Relaxed point defects in Co12InN3Zn3 (P4mm)

Each is one defect in a periodic cell, named by the atoms that it adds and removes. Nearby atoms may have rearranged, and its site needn't be the most stable one. Unless it was free, the lattice is the bulk crystal's, which may come from another functional.

One interstitial H atom (Co96HIn8N24Zn24, net moment 0.2 μB), relaxed in r2SCAN with the lattice free:
153
Lattice="0 7.4755 0 7.4755 7.4755 0 -18.6887 -18.6887 -29.5171" pbc="T T T"
Co -16.82 -13.084 -27.686
In -14.945 -11.222 -27.683
Co -16.82 -9.346 -27.676
Co -13.083 -9.346 -27.686
In -14.945 -7.471 -27.683
In -11.221 -7.471 -27.683
Co -13.083 -5.609 -27.686
In -11.221 -3.747 -27.683
N -13.083 -9.346 -25.765
N -13.083 -5.609 -25.77
N -9.345 -5.609 -25.765
N -9.345 -1.871 -25.762
Co -14.951 -13.084 -25.719
Co -13.083 -11.215 -25.719
Co -14.951 -9.346 -25.728
Co -11.214 -9.346 -25.728
Co -13.083 -7.477 -25.719
Co -9.345 -7.477 -25.728
Co -11.214 -5.609 -25.719
Co -9.345 -3.74 -25.728
Zn -14.953 -11.214 -23.874
Co -13.083 -9.346 -23.892
Zn -14.953 -7.479 -23.874
Zn -11.213 -7.479 -23.874
Co -13.083 -5.609 -23.894
Co -9.345 -5.609 -23.892
Zn -11.213 -3.739 -23.874
Co -9.345 -1.871 -23.891
Co -13.083 -11.215 -22.023
N -13.083 -9.346 -22.03
Co -11.214 -9.346 -22.022
Co -13.083 -7.478 -22.023
Co -9.345 -7.478 -22.022
N -13.083 -5.609 -22.033
Co -11.213 -5.609 -22.023
N -9.345 -5.609 -22.03
Co -7.477 -5.609 -22.023
Co -9.345 -3.74 -22.022
N -9.345 -1.871 -22.029
Co -7.476 -1.871 -22.022
Zn -11.214 -7.477 -20.189
Co -9.345 -5.609 -20.161
Zn -11.214 -3.74 -20.189
Zn -7.476 -3.74 -20.189
Co -9.345 -1.871 -20.162
Co -5.607 -1.871 -20.161
Zn -7.476 -0.002 -20.189
Co -5.607 1.867 -20.164
Co -11.214 -9.346 -18.343
Co -9.345 -7.477 -18.343
Co -11.214 -5.609 -18.339
N -9.345 -5.609 -18.304
Co -7.476 -5.609 -18.339
Co -9.345 -3.74 -18.343
Co -5.607 -3.74 -18.339
N -9.345 -1.871 -18.304
Co -7.476 -1.871 -18.343
N -5.607 -1.871 -18.304
Co -5.607 -0.002 -18.339
N -5.607 1.867 -18.309
Zn -7.474 -3.742 -16.588
Zn -7.474 0 -16.588
Zn -3.741 0 -16.588
Zn -3.741 3.733 -16.588
Co -9.345 -5.609 -16.373
Co -9.345 -1.871 -16.393
Co -5.607 -1.871 -16.373
Co -5.607 1.867 -16.408
Co -9.345 -7.493 -14.851
Co -7.52 -5.609 -14.88
Co -9.345 -3.724 -14.851
Co -5.607 -3.696 -14.88
Co -7.492 -1.871 -14.851
Co -3.723 -1.871 -14.851
Co -5.607 -0.046 -14.88
Co -3.695 1.867 -14.88
H -5.607 1.867 -14.606
In -7.468 -3.748 -12.918
Co -5.607 -1.871 -12.925
In -7.468 0.006 -12.918
In -3.746 0.006 -12.918
Co -5.607 1.867 -12.872
Co -1.869 1.867 -12.925
In -3.746 3.728 -12.918
Co -1.869 5.605 -12.911
N -5.607 -1.871 -10.994
Co -3.739 -1.871 -10.962
Co -1.869 -0.002 -10.962
N -5.607 1.867 -10.982
N -1.869 1.867 -10.994
Co -1.869 3.735 -10.962
N -1.869 5.605 -10.994
Co 0 5.605 -10.962
Co -5.607 -3.74 -10.949
Co -5.607 -0.002 -10.949
Co -3.739 1.867 -10.949
Co 0 1.867 -10.949
Co -5.607 -1.871 -9.122
Zn -3.736 -0.004 -9.103
Co -5.607 1.867 -9.116
Co -1.869 1.867 -9.122
Zn -3.736 3.738 -9.103
Zn -0.002 3.738 -9.103
Co -1.869 5.605 -9.123
Zn -0.002 7.472 -9.103
Co -3.738 -1.871 -7.253
Co -1.869 -0.002 -7.253
Co -3.738 1.867 -7.251
N -1.869 1.867 -7.259
Co -0.001 1.867 -7.251
Co -1.869 3.736 -7.253
Co 1.868 3.736 -7.251
N -1.869 5.605 -7.259
Co 0 5.605 -7.253
N 1.868 5.605 -7.259
Co 1.868 7.473 -7.251
N 1.868 9.342 -7.255
Co -1.869 1.867 -5.389
Zn -0.002 3.737 -5.417
Co -1.869 5.605 -5.389
Co 1.868 5.605 -5.389
Zn -0.002 7.472 -5.417
Zn 3.738 7.472 -5.417
Co 1.868 9.342 -5.389
Zn 3.738 11.212 -5.417
Co -1.869 -0.002 -3.566
Co -0.001 1.867 -3.569
Co -1.869 3.736 -3.566
Co 1.868 3.736 -3.569
Co -0.001 5.605 -3.566
Co 3.737 5.605 -3.566
Co 1.868 7.473 -3.569
Co 3.738 9.342 -3.569
N -1.869 1.867 -3.53
N -1.869 5.605 -3.531
N 1.868 5.605 -3.53
N 1.868 9.342 -3.534
Zn -0.004 3.739 -1.819
Zn -0.004 7.47 -1.819
Zn 3.74 7.47 -1.819
Zn 3.74 11.215 -1.819
Co 1.868 5.605 -1.603
Co 1.868 9.342 -1.623
Co 5.606 9.342 -1.603
Co 5.606 13.08 -1.601
Co 0.005 1.867 -0.091
Co 1.868 3.73 -0.091
Co -0.004 5.605 -0.111
Co 3.741 5.605 -0.111
Co 1.868 7.479 -0.091
Co 5.606 7.47 -0.111
Co 3.731 9.342 -0.091
Co 5.606 11.215 -0.111
